Relaxed structures from a DFT study of Cu on Si's site at the Si core of the basal 90° Shockley partial in SiC (P63mc)

They can include metastable forms and reference structures, such as a clean host or a free molecule. Learned potentials proposed many of the starting structures, and made any amorphous part.

The defect in the dipole's cell (C448CuSi447, charge +1), relaxed in r2SCAN:
896
Lattice="19.5527 -20.1928 -1.5565 17.7566 20.1928 1.5522 0 0 12.3107" pbc="T T T"
Si 8.974 -2.385 -0.185
C 8.889 -5.502 -0.064
C 17.568 -17.965 -0.017
Si 19.364 -17.342 -0.011
C 19.45 -15.45 -0.012
Si 15.937 -14.792 -0.013
Si 21.241 -14.825 -0.012
C 15.969 -12.903 -0.013
C 21.281 -12.923 -0.013
Si 14.207 -12.268 -0.013
Si 19.511 -12.288 -0.012
Si 24.852 -12.314 -0.02
C 14.205 -10.397 -0.014
C 19.52 -10.396 -0.011
C 24.864 -10.402 -0.014
Si 12.429 -9.785 -0.016
Si 17.742 -9.765 -0.012
Si 23.083 -9.76 -0.011
Si 28.432 -9.766 -0.016
C 12.412 -7.913 -0.02
C 17.721 -7.872 -0.01
C 23.076 -7.847 -0.008
C 28.44 -7.835 -0.009
Si 8.882 -7.35 -0.037
Si 14.171 -7.279 -0.012
Si 19.49 -7.242 -0.008
Si 24.858 -7.206 -0.007
Si 30.231 -7.209 -0.015
C 14.131 -5.403 -0.008
C 19.439 -5.351 -0.005
C 24.832 -5.29 -0.001
C 30.252 -5.286 -0.018
Si 10.644 -4.884 -0.019
Si 5.406 -4.811 -0.022
Si 15.875 -4.747 -0.004
Si 21.203 -4.711 -0.005
Si 32.073 -4.689 -0.011
Si 26.623 -4.627 0.021
C 10.653 -3.054 -0.008
C 5.487 -2.925 -0.019
C 15.777 -2.856 0.004
C 21.094 -2.813 -0.004
C 32.144 -2.778 -0.015
Si 13.99 -2.253 0.005
Si 3.786 -2.238 0.01
Si 19.272 -2.201 0
Si 24.687 -2.142 0.017
Si 30.353 -2.115 -0.025
C 13.79 -0.366 0.03
C 19.073 -0.315 0.005
C 24.402 -0.252 -0.006
C 35.996 -0.303 -0.006
C 26.578 -2.688 0.065
C 4.05 -0.346 0.07
Si 5.93 0.243 0.122
Si 11.994 0.229 0.073
Cu 27.331 0.467 0.22
Si 9.407 0.205 1.202
C 8.07 -3.026 1.362
C 8.969 2.095 1.413
C 20.225 -17.98 1.531
Si 22.036 -17.363 1.535
C 22.116 -15.467 1.528
C 16.802 -15.432 1.524
Si 23.918 -14.853 1.521
Si 18.582 -14.808 1.525
C 13.326 -12.877 1.525
C 18.621 -12.912 1.526
C 23.952 -12.942 1.521
Si 16.857 -12.279 1.525
Si 22.177 -12.298 1.525
C 11.549 -10.406 1.523
C 16.859 -10.396 1.526
C 22.19 -10.397 1.527
C 27.539 -10.412 1.523
Si 9.773 -9.802 1.52
Si 15.085 -9.772 1.526
Si 20.408 -9.764 1.528
Si 25.759 -9.76 1.526
C 9.765 -7.939 1.509
C 15.064 -7.89 1.525
C 20.391 -7.863 1.531
C 25.76 -7.837 1.531
Si 11.529 -7.321 1.524
Si 16.825 -7.255 1.529
Si 22.167 -7.231 1.532
Si 27.546 -7.194 1.534
C 6.255 -5.454 1.515
C 11.509 -5.461 1.529
C 16.774 -5.37 1.534
C 22.121 -5.333 1.535
C 27.549 -5.27 1.545
Si 8.028 -4.875 1.456
Si 13.242 -4.784 1.53
Si 18.528 -4.727 1.535
Si 23.894 -4.686 1.536
Si 29.368 -4.65 1.532
C 2.883 -2.87 1.54
C 13.169 -2.894 1.544
C 18.418 -2.833 1.539
C 23.79 -2.785 1.537
C 29.419 -2.738 1.531
Si 6.37 -2.357 1.526
Si 11.396 -2.309 1.527
Si 16.614 -2.217 1.545
Si 21.951 -2.185 1.537
Si 33.103 -2.173 1.527
C 1.337 -0.317 1.549
C 21.731 -0.296 1.533
C 33.338 -0.279 1.502
Si 19.911 0.328 1.542
Si 35.149 0.338 1.524
Si 29.822 0.434 1.523
Si 25.094 0.513 1.518
C 19.742 2.219 1.544
C 30.062 2.308 1.549
Si 5.18 2.795 1.544
Si 10.755 2.756 1.516
Si 16.16 2.822 1.548
Si 21.482 2.868 1.544
Si 31.845 2.901 1.541
C 5.247 4.696 1.535
C 10.689 4.659 1.531
C 16.072 4.712 1.544
C 21.405 4.748 1.545
C 31.917 4.785 1.539
Si 7.056 5.305 1.508
Si 12.471 5.315 1.54
Si 17.841 5.355 1.544
Si 23.155 5.401 1.548
Si 28.429 5.463 1.543
C 7.076 7.227 1.527
C 12.445 7.226 1.541
C 17.8 7.25 1.543
C 23.123 7.279 1.544
C 28.427 7.325 1.539
Si 10.655 7.851 1.538
Si 16.014 7.87 1.543
Si 21.344 7.887 1.543
Si 26.653 7.921 1.543
C 10.657 9.771 1.542
C 16.007 9.765 1.544
C 21.33 9.764 1.541
C 26.644 9.779 1.535
Si 14.229 10.402 1.544
Si 19.558 10.396 1.543
Si 24.868 10.386 1.538
C 14.249 12.31 1.546
C 19.571 12.287 1.544
C 24.865 12.252 1.534
Si 16.038 12.93 1.546
Si 21.346 12.9 1.541
C 16.09 14.826 1.548
C 21.387 14.781 1.542
Si 17.887 15.45 1.549
Si 27.607 -2.088 1.613
C 11.157 -0.42 1.594
C 16.402 -0.331 1.561
Si 3.147 0.302 1.567
Si 14.576 0.285 1.585
C 3.349 2.193 1.55
C 14.389 2.178 1.552
C 24.965 2.333 1.561
Si 26.709 2.959 1.586
C 26.673 4.831 1.565
C 17.995 17.347 1.555
Si 16.247 17.994 1.552
C 6.743 -0.522 1.758
C 27.976 -0.242 1.863
C 8.276 -0.526 2.471
Si 8.807 -2.356 2.905
Si 8.882 -7.336 3.043
C 8.877 -5.477 3.019
Si 10.617 -4.828 3.049
C 24.415 -0.259 3.041
C 30.754 -0.234 2.996
Si 32.525 0.368 3.041
Si 7.942 2.718 2.972
C 7.954 4.64 3.026
C 17.567 -17.964 3.061
Si 19.362 -17.341 3.066
C 19.449 -15.448 3.065
Si 15.95 -14.777 3.065
Si 21.239 -14.824 3.065
C 15.976 -12.894 3.065
C 21.28 -12.922 3.064
Si 14.21 -12.271 3.066
Si 19.51 -12.288 3.065
Si 24.854 -12.316 3.058
C 14.207 -10.4 3.065
C 19.519 -10.396 3.067
C 24.865 -10.403 3.064
Si 12.433 -9.789 3.062
Si 17.742 -9.766 3.066
Si 23.083 -9.762 3.067
Si 28.432 -9.765 3.064
C 12.418 -7.923 3.058
C 17.72 -7.873 3.068
C 23.074 -7.85 3.07
C 28.439 -7.834 3.073
Si 14.174 -7.28 3.063
Si 19.489 -7.243 3.07
Si 24.855 -7.209 3.071
Si 30.23 -7.207 3.073
C 14.134 -5.404 3.065
C 19.437 -5.352 3.074
C 24.826 -5.298 3.074
C 30.253 -5.283 3.08
Si 5.407 -4.816 3.064
Si 15.875 -4.745 3.073
Si 21.201 -4.712 3.074
Si 32.078 -4.693 3.073
Si 26.613 -4.637 3.079
C 5.492 -2.939 3.072
C 10.575 -2.934 3.057
C 15.774 -2.852 3.081
C 21.089 -2.816 3.075
C 32.16 -2.793 3.076
C 26.551 -2.709 3.087
Si 3.781 -2.248 3.08
Si 13.982 -2.246 3.087
Si 19.269 -2.201 3.078
Si 24.679 -2.15 3.063
Si 30.384 -2.104 3.065
C 13.706 -0.365 3.142
C 3.967 -0.35 3.11
C 19.064 -0.315 3.075
C 35.99 -0.302 3.071
Si 5.763 0.24 3.146
Si 0.497 0.321 3.091
Si 17.257 0.311 3.088
Si 22.547 0.362 3.067
C 6.066 2.13 3.067
C 11.666 2.12 3.087
C 17.08 2.204 3.084
C 22.371 2.245 3.084
C 32.697 2.259 3.07
Si 13.457 2.782 3.091
Si 18.833 2.843 3.081
Si 24.091 2.92 3.112
Si 34.478 2.872 3.072
Si 29.278 3.014 3.097
C 13.38 4.68 3.082
C 18.747 4.729 3.081
C 24.042 4.788 3.092
C 29.301 4.861 3.08
Si 9.759 5.277 3.065
Si 15.16 5.335 3.083
Si 20.504 5.375 3.082
Si 25.79 5.444 3.097
Si 31.071 5.445 3.079
C 9.758 7.206 3.075
C 15.124 7.238 3.082
C 20.466 7.261 3.081
C 25.773 7.31 3.084
Si 7.977 7.859 3.069
Si 13.334 7.859 3.082
Si 18.684 7.879 3.081
Si 23.997 7.905 3.081
Si 29.311 7.925 3.079
C 13.332 9.767 3.083
C 18.673 9.765 3.081
C 23.984 9.77 3.077
Si 11.552 10.417 3.081
Si 16.898 10.399 3.082
Si 22.211 10.392 3.08
C 11.566 12.343 3.085
C 16.917 12.298 3.084
C 22.216 12.271 3.079
Si 18.698 12.918 3.083
Si 23.989 12.871 3.072
Si 13.363 12.951 3.084
C 18.75 14.808 3.086
C 13.404 14.855 3.085
Si 20.536 15.428 3.084
Si 15.216 15.468 3.086
C 15.315 17.368 3.088
Si 18.906 17.979 3.094
Si 11.824 0.22 3.189
C 27.538 2.383 3.162
Si 27.852 0.574 3.525
Si 8.339 0.214 4.294
C 8.056 -3.005 4.496
Si 29.961 0.547 4.493
C 8.796 2.081 4.503
C 20.222 -17.979 4.605
Si 22.033 -17.36 4.61
C 22.115 -15.465 4.603
C 16.803 -15.433 4.603
Si 23.917 -14.852 4.597
Si 18.583 -14.808 4.605
C 13.322 -12.884 4.604
C 18.622 -12.913 4.605
C 23.951 -12.941 4.597
Si 16.857 -12.278 4.605
Si 22.177 -12.298 4.602
C 11.55 -10.405 4.6
C 16.859 -10.396 4.606
C 22.189 -10.397 4.605
C 27.538 -10.413 4.599
Si 9.773 -9.802 4.595
Si 15.085 -9.771 4.604
Si 20.408 -9.763 4.606
Si 25.759 -9.76 4.604
C 9.766 -7.941 4.582
C 15.063 -7.888 4.604
C 20.392 -7.862 4.609
C 25.759 -7.835 4.609
Si 11.528 -7.318 4.588
Si 16.824 -7.254 4.607
Si 22.168 -7.228 4.61
Si 27.542 -7.188 4.613
C 6.255 -5.46 4.596
C 11.508 -5.455 4.582
C 16.774 -5.369 4.611
C 22.124 -5.329 4.613
C 27.531 -5.252 4.625
Si 8.019 -4.865 4.555
Si 13.249 -4.795 4.604
Si 18.528 -4.726 4.613
Si 23.9 -4.68 4.614
Si 29.332 -4.61 4.609
C 2.885 -2.864 4.62
C 13.184 -2.916 4.615
C 18.418 -2.832 4.618
C 23.806 -2.774 4.614
C 29.324 -2.63 4.606
Si 11.416 -2.363 4.627
Si 6.374 -2.298 4.609
Si 16.616 -2.216 4.62
Si 21.951 -2.18 4.613
Si 33.117 -2.175 4.603
C 1.349 -0.317 4.64
C 16.416 -0.33 4.627
C 21.704 -0.296 4.595
C 33.341 -0.28 4.591
Si 14.602 0.287 4.643
Si 19.897 0.328 4.61
Si 35.146 0.339 4.608
Si 25.109 0.386 4.636
C 3.362 2.188 4.634
C 14.404 2.18 4.625
C 19.729 2.219 4.619
C 24.963 2.283 4.642
C 30.145 2.397 4.619
Si 10.685 2.683 4.6
Si 5.2 2.781 4.628
Si 16.167 2.825 4.623
Si 21.468 2.867 4.621
Si 31.893 2.944 4.614
C 10.656 4.618 4.611
C 5.254 4.685 4.615
C 16.077 4.713 4.621
C 21.399 4.75 4.62
C 26.662 4.844 4.644
C 31.941 4.814 4.616
Si 7.063 5.291 4.588
Si 12.454 5.294 4.617
Si 17.844 5.357 4.621
Si 23.144 5.415 4.621
Si 28.426 5.459 4.626
C 7.079 7.219 4.604
C 12.437 7.215 4.618
C 17.802 7.251 4.62
C 23.118 7.288 4.618
C 28.426 7.323 4.62
Si 10.653 7.852 4.615
Si 16.015 7.87 4.62
Si 21.341 7.891 4.619
Si 26.652 7.921 4.62
C 10.657 9.771 4.618
C 16.007 9.765 4.62
C 21.328 9.767 4.619
C 26.643 9.779 4.612
Si 14.229 10.404 4.62
Si 19.557 10.397 4.62
Si 24.868 10.389 4.615
C 14.249 12.312 4.621
C 19.57 12.287 4.621
C 24.866 12.257 4.61
Si 16.038 12.931 4.622
Si 21.345 12.899 4.619
C 16.09 14.826 4.624
C 21.386 14.78 4.62
Si 17.888 15.451 4.625
C 17.996 17.35 4.631
Si 16.245 17.995 4.628
Si 27.372 -2.074 4.672
C 6.592 -0.402 4.688
Si 3.174 0.298 4.667
Si 26.669 2.99 4.67
C 11.028 -0.533 4.838
C 26.861 -0.243 4.831
C 9.485 -0.553 5.513
Si 8.974 -2.385 5.97
C 17.571 -17.965 6.141
Si 19.366 -17.342 6.146
C 19.451 -15.449 6.144
Si 15.94 -14.791 6.141
Si 21.241 -14.825 6.144
C 15.969 -12.903 6.142
C 21.281 -12.923 6.142
Si 14.207 -12.27 6.141
Si 19.511 -12.288 6.143
Si 24.852 -12.314 6.136
C 14.205 -10.398 6.141
C 19.52 -10.396 6.145
C 24.864 -10.402 6.142
Si 12.43 -9.784 6.139
Si 17.742 -9.764 6.144
Si 23.082 -9.76 6.144
Si 28.433 -9.768 6.139
C 12.412 -7.912 6.135
C 17.721 -7.872 6.146
C 23.074 -7.848 6.148
C 28.441 -7.838 6.145
Si 8.882 -7.349 6.119
Si 14.172 -7.279 6.143
Si 19.489 -7.242 6.148
Si 24.856 -7.207 6.149
Si 30.233 -7.212 6.137
C 8.889 -5.501 6.091
C 14.132 -5.402 6.147
C 30.257 -5.292 6.132
Si 10.644 -4.884 6.136
Si 5.406 -4.811 6.133
Si 32.078 -4.694 6.141
C 10.653 -3.054 6.147
C 5.487 -2.925 6.136
C 32.158 -2.788 6.135
Si 30.376 -2.114 6.121
C 24.236 -0.264 6.133
C 35.99 -0.302 6.148
C 30.665 -0.222 6.071
Si 22.492 0.352 6.149
Si 32.501 0.373 6.116
C 11.694 2.121 6.143
C 32.7 2.258 6.15
Si 7.953 2.721 6.091
C 7.958 4.643 6.126
Si 9.76 5.28 6.145
Si 7.977 7.859 6.146
C 19.437 -5.351 6.151
C 24.827 -5.293 6.157
Si 15.876 -4.746 6.151
Si 21.201 -4.709 6.152
Si 26.615 -4.633 6.185
C 15.779 -2.855 6.16
C 21.089 -2.812 6.154
C 26.559 -2.697 6.242
Si 13.992 -2.252 6.161
Si 3.785 -2.238 6.165
Si 19.269 -2.199 6.157
Si 24.643 -2.125 6.18
C 13.792 -0.365 6.186
C 4.049 -0.346 6.226
C 19.066 -0.312 6.161
Si 11.995 0.229 6.228
Si 0.488 0.323 6.166
Si 17.248 0.312 6.171
C 6.097 2.139 6.183
C 17.076 2.204 6.165
C 22.349 2.246 6.157
C 27.514 2.363 6.213
Si 13.47 2.794 6.155
Si 18.83 2.841 6.163
Si 24.063 2.941 6.156
Si 34.481 2.871 6.154
Si 29.27 2.959 6.164
C 13.386 4.687 6.157
C 18.746 4.728 6.161
C 24.03 4.807 6.155
C 29.293 4.827 6.163
Si 15.163 5.338 6.158
Si 20.504 5.374 6.161
Si 31.065 5.433 6.155
Si 25.78 5.458 6.17
C 9.759 7.208 6.152
C 15.126 7.239 6.159
C 20.466 7.262 6.159
C 25.769 7.319 6.161
Si 13.335 7.858 6.156
Si 18.684 7.879 6.16
Si 23.993 7.909 6.158
Si 29.312 7.928 6.156
C 13.334 9.765 6.158
C 18.672 9.765 6.159
C 23.982 9.773 6.154
Si 11.555 10.412 6.157
Si 16.898 10.399 6.16
Si 22.21 10.393 6.157
C 11.572 12.332 6.16
C 16.916 12.298 6.161
C 22.215 12.271 6.157
Si 13.366 12.947 6.162
Si 18.698 12.919 6.161
Si 23.99 12.868 6.151
C 13.411 14.849 6.163
C 18.749 14.81 6.163
Si 20.536 15.431 6.162
Si 15.219 15.466 6.164
C 15.323 17.366 6.166
Si 18.907 17.98 6.173
Si 5.929 0.243 6.278
Si 27.166 0.55 6.508
Si 9.407 0.205 7.357
C 8.07 -3.026 7.517
Si 8.028 -4.875 7.612
Si 29.942 0.4 7.644
Si 25.077 0.543 7.587
C 8.969 2.095 7.568
C 20.224 -17.981 7.688
Si 22.036 -17.363 7.691
C 22.116 -15.467 7.684
C 16.802 -15.432 7.68
Si 23.918 -14.854 7.677
Si 18.583 -14.807 7.681
C 13.325 -12.879 7.68
C 18.621 -12.912 7.682
C 23.952 -12.942 7.677
Si 16.856 -12.28 7.68
Si 22.177 -12.298 7.681
C 11.55 -10.404 7.678
C 16.859 -10.397 7.682
C 22.19 -10.397 7.683
C 27.539 -10.413 7.678
Si 9.773 -9.801 7.676
Si 15.085 -9.772 7.681
Si 20.408 -9.763 7.684
Si 25.759 -9.761 7.681
C 9.765 -7.939 7.665
C 15.064 -7.89 7.681
C 20.391 -7.863 7.686
C 25.761 -7.837 7.686
Si 11.529 -7.321 7.68
Si 16.825 -7.255 7.685
Si 22.166 -7.229 7.687
Si 27.548 -7.199 7.689
C 6.255 -5.454 7.67
C 11.509 -5.461 7.684
C 16.775 -5.369 7.689
C 22.119 -5.332 7.691
C 27.557 -5.279 7.698
Si 13.242 -4.784 7.686
Si 18.528 -4.726 7.691
Si 23.892 -4.682 7.695
Si 29.382 -4.668 7.684
C 2.882 -2.87 7.696
C 13.17 -2.894 7.699
C 18.419 -2.831 7.698
C 23.779 -2.784 7.703
C 29.452 -2.767 7.682
Si 6.37 -2.357 7.681
Si 11.397 -2.309 7.682
Si 16.615 -2.216 7.702
Si 21.942 -2.177 7.699
Si 33.108 -2.178 7.68
Si 27.661 -2.112 7.738
C 11.158 -0.42 7.749
C 1.334 -0.317 7.705
C 16.405 -0.33 7.721
C 21.701 -0.293 7.704
C 33.335 -0.281 7.664
Si 3.146 0.302 7.722
Si 14.578 0.286 7.743
Si 19.902 0.329 7.706
Si 35.15 0.339 7.684
C 3.348 2.193 7.706
C 14.389 2.178 7.708
C 19.732 2.22 7.702
C 30.088 2.289 7.697
C 24.912 2.395 7.704
Si 5.179 2.795 7.699
Si 10.755 2.757 7.671
Si 16.161 2.821 7.705
Si 21.471 2.868 7.7
Si 31.862 2.901 7.688
Si 26.656 3.019 7.726
C 5.246 4.696 7.691
C 10.69 4.659 7.687
C 16.073 4.712 7.7
C 21.4 4.75 7.701
C 31.92 4.783 7.693
C 26.663 4.864 7.714
Si 7.056 5.305 7.664
Si 12.472 5.314 7.696
Si 17.842 5.355 7.7
Si 23.146 5.411 7.703
Si 28.426 5.47 7.694
C 7.076 7.227 7.682
C 12.445 7.225 7.696
C 17.801 7.25 7.699
C 23.119 7.287 7.699
C 28.426 7.33 7.694
Si 10.655 7.851 7.693
Si 16.014 7.869 7.699
Si 21.342 7.89 7.698
Si 26.651 7.927 7.697
C 10.658 9.77 7.696
C 16.007 9.765 7.699
C 21.328 9.767 7.697
C 26.644 9.783 7.69
Si 14.229 10.401 7.698
Si 19.557 10.398 7.698
Si 24.866 10.388 7.693
C 14.249 12.309 7.7
C 19.57 12.288 7.699
C 24.865 12.254 7.689
Si 16.038 12.93 7.701
Si 21.345 12.901 7.696
C 16.09 14.825 7.703
C 21.386 14.782 7.697
Si 17.887 15.45 7.703
C 17.995 17.348 7.709
Si 16.246 17.994 7.705
C 28.192 -0.251 7.8
C 6.743 -0.522 7.913
C 8.276 -0.526 8.626
Si 8.807 -2.356 9.061
Si 7.942 2.718 9.127
C 17.563 -17.964 9.22
Si 19.361 -17.341 9.224
C 19.447 -15.449 9.221
Si 15.947 -14.782 9.219
Si 21.239 -14.824 9.221
C 15.974 -12.898 9.22
C 21.28 -12.922 9.22
Si 14.209 -12.271 9.22
Si 19.51 -12.288 9.221
Si 24.854 -12.316 9.214
C 14.207 -10.4 9.22
C 19.519 -10.396 9.223
C 24.866 -10.403 9.22
Si 12.432 -9.789 9.217
Si 17.741 -9.766 9.222
Si 23.084 -9.761 9.222
Si 28.432 -9.767 9.219
C 12.418 -7.923 9.214
C 17.72 -7.873 9.224
C 23.076 -7.848 9.225
C 28.441 -7.837 9.228
Si 8.882 -7.336 9.199
Si 14.174 -7.28 9.218
Si 19.489 -7.242 9.226
Si 24.857 -7.207 9.225
Si 30.233 -7.214 9.229
C 8.877 -5.477 9.174
C 14.134 -5.404 9.221
C 19.437 -5.352 9.23
C 24.832 -5.294 9.228
C 30.26 -5.295 9.237
Si 5.407 -4.816 9.219
Si 10.617 -4.829 9.205
Si 15.875 -4.745 9.228
Si 21.201 -4.71 9.231
Si 32.083 -4.701 9.227
Si 26.622 -4.637 9.224
C 5.492 -2.939 9.228
C 10.575 -2.934 9.212
C 15.774 -2.852 9.237
C 21.09 -2.814 9.239
C 32.171 -2.8 9.231
C 26.578 -2.703 9.215
Si 3.781 -2.248 9.235
Si 13.982 -2.246 9.243
Si 19.271 -2.2 9.239
Si 24.691 -2.121 9.207
Si 30.398 -2.133 9.223
C 19.07 -0.315 9.245
C 30.761 -0.251 9.181
C 35.986 -0.301 9.232
C 24.42 -0.233 9.183
Si 0.496 0.321 9.249
Si 22.571 0.363 9.218
Si 32.545 0.372 9.216
C 6.066 2.13 9.222
C 11.666 2.12 9.243
C 17.081 2.204 9.243
C 22.363 2.248 9.24
C 32.699 2.258 9.229
Si 13.458 2.782 9.247
Si 18.834 2.843 9.241
Si 34.482 2.874 9.23
Si 29.28 3.006 9.222
C 7.954 4.64 9.181
C 13.381 4.68 9.237
C 18.748 4.729 9.24
C 29.3 4.853 9.228
Si 9.759 5.277 9.221
Si 15.16 5.335 9.239
Si 20.505 5.375 9.24
Si 31.07 5.442 9.23
Si 25.781 5.463 9.248
C 9.758 7.206 9.23
C 15.124 7.238 9.238
C 20.467 7.262 9.238
C 25.769 7.323 9.238
Si 7.978 7.859 9.225
Si 13.334 7.859 9.237
Si 18.685 7.879 9.238
Si 23.993 7.91 9.238
Si 29.312 7.928 9.232
C 13.332 9.766 9.238
C 18.672 9.765 9.237
C 23.982 9.774 9.233
Si 11.553 10.415 9.236
Si 16.898 10.399 9.238
Si 22.21 10.394 9.235
C 11.567 12.34 9.239
C 16.916 12.298 9.239
C 22.215 12.272 9.234
Si 13.365 12.948 9.238
Si 18.697 12.919 9.239
Si 23.989 12.871 9.228
C 18.749 14.809 9.241
C 13.407 14.851 9.239
Si 20.535 15.428 9.239
Si 15.218 15.466 9.241
C 15.318 17.367 9.243
Si 18.904 17.979 9.249
C 13.706 -0.365 9.298
C 3.967 -0.35 9.265
Si 5.763 0.24 9.301
Si 11.824 0.22 9.344
Si 17.26 0.312 9.251
C 27.525 2.394 9.257
Si 24.073 2.943 9.25
C 24.033 4.809 9.251
Si 27.809 0.586 9.415
Si 8.339 0.214 10.449
C 9.765 -7.942 10.738
Si 11.528 -7.319 10.744
C 11.507 -5.455 10.737
Si 8.019 -4.866 10.711
C 8.056 -3.005 10.651
C 26.95 -0.25 10.729
Si 25.199 0.425 10.749
Si 29.979 0.544 10.663
C 8.796 2.081 10.658
Si 7.063 5.291 10.743
C 20.223 -17.979 10.761
Si 22.033 -17.36 10.765
C 22.115 -15.466 10.758
C 16.798 -15.434 10.759
Si 23.917 -14.852 10.752
Si 18.581 -14.809 10.761
C 13.325 -12.882 10.759
C 18.62 -12.913 10.76
C 23.951 -12.941 10.752
Si 16.855 -12.28 10.761
Si 22.177 -12.298 10.758
C 11.55 -10.406 10.756
C 16.859 -10.397 10.761
C 22.19 -10.396 10.76
C 27.538 -10.413 10.755
Si 9.773 -9.803 10.751
Si 15.084 -9.771 10.759
Si 20.409 -9.762 10.761
Si 25.76 -9.76 10.759
C 15.063 -7.888 10.759
C 20.394 -7.86 10.764
C 25.76 -7.835 10.764
Si 16.824 -7.255 10.762
Si 22.17 -7.226 10.764
Si 27.543 -7.189 10.766
C 6.255 -5.46 10.752
C 16.773 -5.37 10.767
C 22.129 -5.326 10.768
C 27.534 -5.254 10.775
Si 13.248 -4.796 10.76
Si 18.527 -4.727 10.769
Si 23.907 -4.674 10.767
Si 29.338 -4.62 10.762
C 2.885 -2.865 10.776
C 13.183 -2.916 10.77
C 18.416 -2.834 10.775
C 23.825 -2.764 10.767
C 29.338 -2.647 10.754
Si 11.415 -2.363 10.782
Si 6.374 -2.298 10.764
Si 16.615 -2.217 10.777
Si 21.967 -2.18 10.77
Si 33.114 -2.176 10.765
Si 27.415 -2.08 10.794
C 6.592 -0.402 10.843
C 1.351 -0.317 10.796
C 16.415 -0.331 10.785
C 21.752 -0.294 10.767
C 33.332 -0.28 10.767
Si 3.175 0.297 10.822
Si 14.601 0.287 10.799
Si 19.92 0.329 10.777
Si 35.146 0.339 10.774
C 3.363 2.188 10.789
C 14.405 2.18 10.781
C 19.739 2.219 10.781
C 24.975 2.299 10.769
C 30.117 2.38 10.763
Si 10.685 2.684 10.755
Si 5.2 2.781 10.783
Si 16.168 2.825 10.78
Si 21.478 2.866 10.779
Si 31.885 2.937 10.768
Si 26.68 2.997 10.801
C 10.656 4.618 10.766
C 5.254 4.686 10.771
C 16.077 4.713 10.777
C 21.403 4.749 10.78
C 31.932 4.806 10.769
C 26.665 4.854 10.779
Si 12.454 5.294 10.773
Si 17.844 5.357 10.777
Si 23.149 5.415 10.784
Si 28.428 5.462 10.775
C 7.079 7.219 10.76
C 12.437 7.214 10.774
C 17.802 7.251 10.776
C 23.12 7.288 10.78
C 28.428 7.325 10.772
Si 10.653 7.851 10.77
Si 16.015 7.87 10.776
Si 21.342 7.891 10.777
Si 26.652 7.921 10.776
C 10.658 9.77 10.774
C 16.007 9.765 10.776
C 21.328 9.767 10.775
C 26.644 9.779 10.769
Si 14.229 10.403 10.776
Si 19.557 10.397 10.776
Si 24.868 10.389 10.771
C 14.248 12.312 10.778
C 19.569 12.287 10.777
C 24.866 12.257 10.766
Si 16.038 12.93 10.778
Si 21.345 12.899 10.775
C 16.09 14.826 10.78
C 21.385 14.78 10.776
Si 17.887 15.451 10.781
C 17.995 17.35 10.787
Si 16.244 17.994 10.785
C 11.027 -0.533 10.993
C 9.484 -0.553 11.668
Si 7.953 2.721 12.246
C 30.589 -0.215 12.254
Si 0.491 0.323 12.322
Si 17.251 0.311 12.326
Si 22.557 0.363 12.312
Si 32.478 0.377 12.291
C 6.097 2.139 12.339
C 11.693 2.121 12.298
C 17.079 2.203 12.321
C 22.38 2.246 12.317
C 32.681 2.259 12.308
C 27.517 2.438 12.33
Si 13.469 2.794 12.31
Si 18.835 2.841 12.319
Si 24.101 2.923 12.305
Si 34.473 2.87 12.312
Si 29.261 2.974 12.318
C 7.958 4.643 12.281
C 13.385 4.687 12.312
C 18.748 4.728 12.317
C 24.046 4.789 12.318
C 29.298 4.841 12.312
Si 9.76 5.28 12.3
Si 15.163 5.338 12.313
Si 20.505 5.373 12.317
Si 25.796 5.442 12.328
Si 31.067 5.437 12.311
C 9.759 7.208 12.308
C 15.125 7.24 12.314
C 20.466 7.261 12.316
C 25.774 7.309 12.318
Si 7.977 7.859 12.302
Si 13.335 7.858 12.312
Si 18.684 7.879 12.316
Si 23.998 7.905 12.316
Si 29.312 7.926 12.311
C 13.333 9.765 12.313
C 18.673 9.765 12.315
C 23.985 9.77 12.311
Si 11.555 10.412 12.314
Si 16.898 10.399 12.315
Si 22.212 10.391 12.313
C 11.572 12.332 12.319
C 16.916 12.299 12.317
C 22.216 12.27 12.312
Si 13.366 12.947 12.319
Si 18.698 12.919 12.316
Si 23.99 12.868 12.307
C 18.749 14.81 12.319
C 13.41 14.85 12.323
Si 20.536 15.431 12.318
Si 15.219 15.466 12.321
C 15.321 17.367 12.324
Si 18.907 17.98 12.33
